Relaxed structures from a DFT study of Ga on Si's site at the 30° Shockley partial in Si (Fd-3m)

They can include metastable forms and reference structures, such as a clean host or a free molecule. Learned potentials proposed many of the starting structures, and made any amorphous part.

The defect in the dipole's cell (GaSi575, charge +1), relaxed in r2SCAN:
576
Lattice="20.5541 -18.8822 0.9265 19.5229 18.8822 -0.7957 0 0 15.3992" pbc="T T T"
Si 11.99 9.032 -0.318
Si 27.568 9.824 -0.266
Si 16.497 5.89 -0.152
Si 25.385 6.667 -0.176
Si 25.363 9.018 -0.186
Si 14.23 9.809 -0.202
Si 14.257 12.176 -0.181
Si 16.548 3.532 -0.085
Si 23.229 3.528 -0.071
Si 23.173 5.882 -0.126
Si 18.723 6.667 -0.125
Si 18.704 9.026 -0.142
Si 20.929 9.805 -0.139
Si 20.939 12.164 -0.11
Si 23.158 12.949 -0.137
Si 16.498 12.953 -0.119
Si 23.196 15.306 -0.069
Si 21.018 2.742 -0.046
Si 16.562 15.314 -0.042
Si 18.804 16.106 -0.02
Si 12.377 -0.411 0.139
Si 18.913 -0.397 0.082
Si 14.549 0.389 0.067
Si 21.12 0.386 0.062
Si 12.422 -2.779 0.265
Si 25.756 -2.747 0.256
Si 28.086 -6.66 0.405
Si 10.289 -6.036 0.435
Si 10.283 -3.727 0.434
Si 30.319 -3.449 0.446
Si 30.321 -5.837 0.508
Si 8.047 -6.727 0.552
Si 5.878 -2.771 0.666
Si 32.591 -2.718 0.826
Si 5.957 -0.39 0.842
Si 3.792 0.413 0.937
Si 39.563 -0.41 1.067
Si 37.372 0.396 1.124
Si 4.066 2.767 1.163
Si 6.333 3.534 1.241
Si 32.818 -0.377 1.273
Si 6.378 5.898 1.32
Si 33.116 3.599 1.436
Si 33.134 5.94 1.485
Si 8.627 6.651 1.52
Si 28.698 6.729 1.619
Si 28.685 9.063 1.637
Si 10.875 9.842 1.581
Si 9.186 -0.623 1.713
Si 10.948 2.696 1.679
Si 30.902 2.875 1.654
Si 13.133 5.882 1.68
Si 26.505 5.895 1.741
Si 15.355 9.031 1.735
Si 24.253 9.798 1.747
Si 13.172 3.518 1.762
Si 26.551 3.54 1.79
Si 19.84 5.882 1.809
Si 15.365 6.668 1.758
Si 22.059 6.663 1.799
Si 22.037 9.018 1.784
Si 17.587 9.809 1.78
Si 24.254 12.148 1.771
Si 17.606 12.17 1.809
Si 19.835 12.953 1.823
Si 28.823 -0.38 1.949
Si 24.466 0.389 1.95
Si 17.677 2.745 1.863
Si 24.349 2.745 1.857
Si 19.895 3.526 1.868
Si 19.891 15.311 1.9
Si 22.116 16.107 1.879
Si 15.593 -0.4 2.041
Si 22.263 -0.4 1.985
Si 11.245 0.37 2.036
Si 17.799 0.391 2.003
Si 17.967 -16.118 2.102
Si 20.19 -15.319 2.079
Si 20.176 -3.535 2.115
Si 15.724 -2.755 2.129
Si 22.393 -2.754 2.121
Si 20.243 -12.961 2.156
Si 15.822 -12.163 2.209
Si 22.472 -12.177 2.17
Si 15.823 -9.812 2.234
Si 22.489 -9.817 2.2
Si 18.038 -9.029 2.197
Si 24.721 -9.038 2.247
Si 18.015 -6.674 2.183
Si 24.709 -6.676 2.225
Si 13.57 -5.907 2.244
Si 20.233 -5.891 2.173
Si 13.525 -3.553 2.192
Si 26.9 -3.525 2.223
Si 26.94 -5.888 2.304
Si 9.17 -2.882 2.325
Si 29.125 -2.705 2.306
Si 30.886 0.614 2.263
Si 29.2 -9.849 2.404
Si 11.389 -9.067 2.352
Si 11.375 -6.729 2.372
Si 31.447 -6.659 2.465
Si 6.942 -5.955 2.496
Si 6.961 -3.616 2.542
Si 33.697 -5.905 2.66
Si 33.74 -3.539 2.735
Si 7.259 0.37 2.693
Si 36.01 -2.775 2.812
Si 2.726 -0.406 2.854
Si 0.535 0.4 2.91
Si 36.291 -0.421 3.035
Si 34.121 0.378 3.128
Si 7.478 2.71 3.15
Si 34.199 2.758 3.316
Si 32.03 6.71 3.43
Si 9.747 3.437 3.536
Si 9.752 5.828 3.478
Si 29.787 6.023 3.549
Si 11.99 9.032 3.533
Si 29.795 3.713 3.55
Si 11.986 6.651 3.579
Si 14.228 9.814 3.648
Si 27.58 9.817 3.587
Si 14.315 2.738 3.728
Si 27.654 2.767 3.72
Si 16.492 5.885 3.699
Si 23.18 5.883 3.723
Si 18.718 6.665 3.726
Si 25.392 6.673 3.673
Si 18.704 9.025 3.708
Si 25.367 9.024 3.663
Si 20.928 9.807 3.711
Si 14.25 12.184 3.673
Si 20.945 12.166 3.738
Si 16.492 12.954 3.735
Si 23.167 12.95 3.711
Si 21.024 2.743 3.803
Si 16.541 3.526 3.767
Si 23.234 3.528 3.778
Si 16.548 15.315 3.816
Si 23.219 15.309 3.777
Si 18.788 16.106 3.834
Si 18.948 -0.395 3.921
Si 25.523 -0.397 3.918
Si 14.437 0.387 3.949
Si 21.151 0.389 3.903
Si 27.699 0.399 3.85
Si 21.279 -16.114 4
Si 16.882 -15.319 4.047
Si 23.519 -15.318 4.02
Si 19.054 -2.751 4.029
Si 12.224 -0.428 4.046
Si 16.919 -12.961 4.118
Si 23.579 -12.959 4.099
Si 19.138 -12.174 4.089
Si 19.147 -9.815 4.119
Si 21.371 -9.033 4.122
Si 21.351 -6.675 4.107
Si 16.902 -5.894 4.108
Si 23.577 -5.896 4.135
Si 16.846 -3.54 4.054
Si 23.524 -3.539 4.069
Si 12.414 -2.774 4.122
Si 25.745 -2.745 4.111
Si 25.82 -12.183 4.162
Si 12.509 -9.839 4.248
Si 25.845 -9.816 4.185
Si 14.714 -9.033 4.168
Si 14.692 -6.683 4.158
Si 28.085 -9.036 4.302
Si 28.092 -6.657 4.255
Si 10.245 -5.915 4.292
Si 10.223 -3.554 4.297
Si 30.341 -3.45 4.292
Si 8.043 -6.72 4.406
Si 30.33 -5.838 4.353
Si 5.92 -2.789 4.508
Si 6.138 -0.428 4.63
Si 32.628 -2.736 4.659
Si 3.931 0.395 4.74
Si 30.935 0.61 4.724
Si 39.501 -0.408 4.95
Si 32.99 -0.407 5.028
Si 37.306 0.394 5.018
Si 4.086 2.759 5.003
Si 6.347 3.524 5.075
Si 6.387 5.893 5.161
Si 33.135 3.604 5.261
Si 33.141 5.943 5.333
Si 30.932 2.862 5.383
Si 8.631 6.65 5.364
Si 10.874 9.845 5.431
Si 10.92 2.683 5.545
Si 13.124 5.871 5.534
Si 28.697 6.724 5.51
Si 28.686 9.06 5.505
Si 13.156 3.503 5.616
Si 26.544 3.544 5.646
Si 26.5 5.897 5.596
Si 15.358 6.661 5.608
Si 22.06 6.663 5.646
Si 15.352 9.025 5.582
Si 22.036 9.017 5.633
Si 17.586 9.805 5.629
Si 24.252 9.796 5.598
Si 24.249 12.146 5.626
Si 28.987 -0.357 5.705
Si 17.681 2.746 5.709
Si 24.344 2.745 5.713
Si 19.898 3.528 5.716
Si 19.842 5.884 5.657
Si 17.609 12.166 5.656
Si 19.839 12.951 5.67
Si 19.897 15.31 5.741
Si 22.124 16.108 5.718
Si 15.628 -0.4 5.848
Si 17.824 0.393 5.827
Si 24.438 0.391 5.837
Si 20.183 -15.319 5.936
Si 22.242 -0.401 5.856
Si 17.957 -16.119 5.961
Si 20.239 -12.96 6.009
Si 22.468 -12.172 6.023
Si 18.039 -9.028 6.048
Si 18.014 -6.674 6.036
Si 20.231 -5.892 6.025
Si 13.531 -3.557 6.04
Si 20.174 -3.536 5.967
Si 15.729 -2.755 5.97
Si 22.39 -2.754 5.975
Si 11.089 0.351 5.986
Si 15.827 -12.16 6.056
Si 15.824 -9.81 6.085
Si 22.489 -9.811 6.051
Si 24.723 -9.031 6.098
Si 24.716 -6.667 6.074
Si 13.576 -5.911 6.087
Si 26.918 -3.508 6.069
Si 29.156 -2.689 6.143
Si 11.389 -9.071 6.177
Si 11.378 -6.733 6.172
Si 26.951 -5.876 6.151
Si 29.201 -9.849 6.252
Si 31.443 -6.654 6.319
Si 9.144 -2.872 6.303
Si 6.934 -5.955 6.352
Si 6.943 -3.618 6.422
Si 33.69 -5.899 6.518
Si 33.73 -3.531 6.605
Si 2.787 -0.405 6.649
Si 7.093 0.399 6.646
Si 35.994 -2.767 6.673
Si 0.593 0.4 6.717
Si 36.167 -0.403 6.928
Si 9.142 -0.619 6.957
Si 33.96 0.41 7.038
Si 7.449 2.728 7.02
Si 34.161 2.773 7.176
Si 9.744 5.834 7.332
Si 32.032 6.709 7.28
Si 9.732 3.446 7.392
Si 29.856 3.55 7.388
Si 29.828 5.907 7.389
Si 11.982 6.653 7.429
Si 11.989 9.032 7.382
Si 27.567 9.826 7.434
Si 16.496 5.89 7.548
Si 25.385 6.667 7.527
Si 25.363 9.018 7.514
Si 14.23 9.809 7.495
Si 14.256 12.176 7.516
Si 27.845 0.414 7.645
Si 14.328 2.738 7.574
Si 27.665 2.762 7.562
Si 16.548 3.533 7.615
Si 23.229 3.529 7.631
Si 23.173 5.883 7.574
Si 18.722 6.668 7.575
Si 18.704 9.026 7.559
Si 20.928 9.806 7.562
Si 20.938 12.164 7.591
Si 23.158 12.949 7.563
Si 16.497 12.953 7.58
Si 23.195 15.307 7.631
Si 25.632 -0.392 7.732
Si 21.019 2.742 7.654
Si 16.559 15.314 7.659
Si 18.802 16.106 7.678
Si 21.292 -16.115 7.843
Si 12.376 -0.411 7.84
Si 18.912 -0.397 7.783
Si 14.548 0.39 7.768
Si 21.118 0.387 7.764
Si 16.861 -15.323 7.903
Si 23.53 -15.321 7.86
Si 23.585 -12.961 7.942
Si 19.132 -12.176 7.941
Si 16.839 -3.537 7.905
Si 23.534 -3.532 7.915
Si 19.048 -2.751 7.88
Si 16.911 -12.964 7.97
Si 25.826 -12.189 8.006
Si 19.148 -9.817 7.969
Si 25.847 -9.82 8.032
Si 14.708 -9.037 8.019
Si 21.371 -9.032 7.972
Si 14.682 -6.686 8.011
Si 21.357 -6.673 7.955
Si 16.893 -5.893 7.959
Si 23.583 -5.891 7.983
Si 12.422 -2.779 7.965
Si 25.76 -2.742 7.957
Si 12.495 -9.826 8.099
Si 28.089 -6.656 8.106
Si 10.289 -6.036 8.135
Si 10.283 -3.727 8.134
Si 28.085 -9.036 8.15
Si 30.324 -5.831 8.207
Si 30.329 -3.441 8.152
Si 8.047 -6.724 8.252
Si 5.878 -2.77 8.367
Si 32.602 -2.715 8.528
Si 5.955 -0.389 8.543
Si 3.79 0.413 8.636
Si 39.564 -0.408 8.76
Si 37.374 0.395 8.816
Si 4.066 2.767 8.863
Si 6.333 3.534 8.941
Si 32.83 -0.375 8.965
Si 6.378 5.899 9.019
Si 33.112 3.594 9.141
Si 33.135 5.934 9.188
Si 8.626 6.652 9.219
Si 30.904 2.854 9.349
Si 28.703 6.72 9.312
Si 28.687 9.056 9.33
Si 10.873 9.845 9.28
Si 9.185 -0.623 9.413
Si 10.948 2.696 9.379
Si 13.133 5.882 9.38
Si 26.509 5.89 9.44
Si 15.353 9.033 9.435
Si 24.254 9.798 9.448
Si 13.171 3.518 9.462
Si 26.561 3.535 9.5
Si 19.841 5.882 9.509
Si 15.364 6.669 9.458
Si 22.059 6.663 9.5
Si 22.037 9.017 9.484
Si 17.586 9.81 9.48
Si 24.254 12.148 9.471
Si 17.604 12.172 9.509
Si 19.834 12.953 9.523
Si 28.85 -0.37 9.642
Si 24.481 0.389 9.644
Si 17.678 2.745 9.562
Si 24.356 2.744 9.555
Si 19.896 3.526 9.568
Si 19.888 15.312 9.599
Si 22.113 16.107 9.578
Si 15.594 -0.399 9.741
Si 22.274 -0.398 9.679
Si 11.245 0.37 9.737
Si 17.8 0.391 9.704
Si 17.965 -16.118 9.803
Si 20.189 -15.32 9.779
Si 20.179 -3.534 9.813
Si 15.725 -2.755 9.828
Si 22.397 -2.752 9.82
Si 20.243 -12.962 9.856
Si 15.822 -12.164 9.91
Si 22.472 -12.177 9.869
Si 15.824 -9.813 9.934
Si 22.489 -9.816 9.899
Si 18.039 -9.029 9.896
Si 24.721 -9.036 9.946
Si 18.017 -6.674 9.882
Si 24.711 -6.674 9.924
Si 13.571 -5.907 9.944
Si 20.234 -5.89 9.872
Si 13.526 -3.553 9.892
Si 26.907 -3.52 9.922
Si 26.942 -5.884 10.004
Si 9.17 -2.883 10.025
Si 29.13 -2.695 10.008
Si 30.916 0.602 9.951
Si 29.2 -9.848 10.103
Si 11.389 -9.069 10.051
Si 11.375 -6.73 10.071
Si 31.446 -6.654 10.167
Si 6.942 -5.956 10.196
Si 6.961 -3.617 10.242
Si 33.698 -5.907 10.357
Si 33.745 -3.545 10.438
Si 7.258 0.37 10.393
Si 36.011 -2.771 10.513
Si 2.722 -0.405 10.554
Si 0.53 0.399 10.609
Si 36.302 -0.418 10.728
Si 34.13 0.366 10.831
Si 7.478 2.71 10.849
Si 34.189 2.749 11.025
Si 32.03 6.708 11.131
Si 9.747 3.437 11.236
Si 9.752 5.828 11.177
Si 29.788 6.014 11.242
Si 11.989 9.033 11.232
Si 29.812 3.706 11.257
Si 11.986 6.652 11.278
Si 14.228 9.816 11.349
Si 27.583 9.81 11.284
Si 14.315 2.738 11.428
Si 27.671 2.753 11.425
Si 16.491 5.886 11.398
Si 23.183 5.881 11.422
Si 18.718 6.665 11.425
Si 25.397 6.67 11.372
Si 18.703 9.025 11.407
Si 25.369 9.022 11.362
Si 20.928 9.807 11.411
Si 14.248 12.186 11.374
Si 20.944 12.166 11.438
Si 16.49 12.956 11.436
Si 23.167 12.95 11.411
Si 21.027 2.743 11.502
Si 16.541 3.526 11.467
Si 23.239 3.526 11.477
Si 16.546 15.318 11.518
Si 23.217 15.31 11.476
Si 18.786 16.107 11.535
Si 18.954 -0.394 11.62
Si 25.54 -0.396 11.612
Si 14.437 0.387 11.649
Si 21.16 0.388 11.6
Si 27.726 0.384 11.564
Si 21.278 -16.115 11.699
Si 16.872 -15.323 11.748
Si 23.518 -15.319 11.72
Si 19.057 -2.75 11.728
Si 12.224 -0.428 11.746
Si 16.919 -12.963 11.819
Si 23.578 -12.959 11.798
Si 19.137 -12.175 11.788
Si 19.148 -9.816 11.818
Si 21.371 -9.033 11.821
Si 21.352 -6.674 11.805
Si 16.904 -5.894 11.807
Si 23.578 -5.896 11.834
Si 16.848 -3.539 11.753
Si 23.528 -3.538 11.767
Si 12.415 -2.775 11.822
Si 25.749 -2.745 11.81
Si 25.819 -12.184 11.861
Si 12.51 -9.841 11.947
Si 25.845 -9.816 11.884
Si 14.715 -9.033 11.868
Si 14.693 -6.682 11.857
Si 28.084 -9.035 12.001
Si 28.092 -6.656 11.954
Si 10.246 -5.916 11.991
Si 10.224 -3.555 11.997
Si 30.342 -3.439 11.998
Si 8.045 -6.726 12.104
Si 30.328 -5.828 12.053
Si 5.92 -2.79 12.208
Si 6.136 -0.428 12.33
Si 32.639 -2.742 12.359
Si 3.928 0.394 12.44
Ga 30.94 0.593 12.466
Si 33.035 -0.441 12.725
Si 39.497 -0.407 12.653
Si 37.3 0.392 12.722
Si 4.086 2.758 12.702
Si 6.347 3.524 12.774
Si 6.386 5.892 12.86
Si 33.123 3.619 12.963
Si 33.152 5.95 13.033
Si 30.93 2.878 13.108
Si 8.631 6.65 13.064
Si 10.873 9.847 13.13
Si 10.92 2.683 13.244
Si 13.124 5.872 13.233
Si 28.702 6.717 13.207
Si 28.688 9.054 13.204
Si 13.156 3.503 13.316
Si 26.552 3.54 13.342
Si 26.503 5.894 13.296
Si 15.358 6.662 13.308
Si 22.062 6.662 13.344
Si 15.352 9.026 13.283
Si 22.036 9.017 13.332
Si 17.586 9.806 13.328
Si 24.253 9.795 13.296
Si 24.25 12.145 13.325
Si 28.973 -0.381 13.447
Si 17.682 2.746 13.408
Si 24.35 2.744 13.412
Si 19.9 3.527 13.415
Si 19.843 5.883 13.356
Si 17.608 12.167 13.355
Si 19.839 12.952 13.37
Si 19.897 15.311 13.441
Si 22.124 16.108 13.418
Si 15.63 -0.4 13.546
Si 17.827 0.392 13.525
Si 24.45 0.388 13.533
Si 20.179 -15.321 13.635
Si 22.249 -0.399 13.556
Si 17.953 -16.12 13.66
Si 20.237 -12.962 13.709
Si 22.466 -12.175 13.722
Si 18.043 -9.023 13.747
Si 18.017 -6.67 13.736
Si 20.234 -5.889 13.724
Si 13.532 -3.557 13.74
Si 20.177 -3.534 13.666
Si 15.73 -2.755 13.669
Si 22.394 -2.753 13.673
Si 11.089 0.351 13.685
Si 15.833 -12.15 13.754
Si 15.829 -9.803 13.785
Si 22.486 -9.816 13.75
Si 24.718 -9.038 13.797
Si 24.709 -6.677 13.774
Si 13.576 -5.911 13.786
Si 26.908 -3.529 13.769
Si 29.131 -2.704 13.848
Si 11.39 -9.072 13.876
Si 11.378 -6.735 13.872
Si 26.94 -5.89 13.851
Si 29.201 -9.849 13.951
Si 31.442 -6.653 14.017
Si 9.144 -2.873 14.002
Si 6.936 -5.958 14.05
Si 6.943 -3.621 14.121
Si 33.688 -5.899 14.222
Si 33.732 -3.531 14.306
Si 7.093 0.398 14.345
Si 35.993 -2.765 14.377
Si 2.785 -0.405 14.351
Si 0.59 0.4 14.42
Si 36.167 -0.403 14.64
Si 9.143 -0.62 14.656
Si 33.954 0.406 14.734
Si 7.449 2.727 14.719
Si 34.155 2.771 14.869
Si 9.745 5.833 15.031
Si 32.031 6.712 14.976
Si 9.732 3.446 15.092
Si 29.85 3.567 15.087
Si 29.824 5.918 15.103
Si 11.982 6.652 15.129
Si 27.826 0.406 15.345
Si 14.328 2.738 15.274
Si 27.665 2.758 15.264
Si 25.618 -0.395 15.447
Si 21.291 -16.115 15.542
Si 16.856 -15.324 15.601
Si 23.53 -15.322 15.559
Si 23.584 -12.962 15.642
Si 19.132 -12.177 15.641
Si 16.839 -3.537 15.605
Si 23.53 -3.535 15.617
Si 19.049 -2.751 15.58
Si 16.911 -12.964 15.669
Si 25.825 -12.191 15.706
Si 19.147 -9.817 15.669
Si 25.846 -9.822 15.732
Si 14.709 -9.035 15.719
Si 21.371 -9.033 15.672
Si 14.682 -6.684 15.71
Si 21.355 -6.674 15.656
Si 16.894 -5.893 15.659
Si 23.581 -5.894 15.683
Si 12.495 -9.823 15.799
Si 28.084 -9.04 15.85
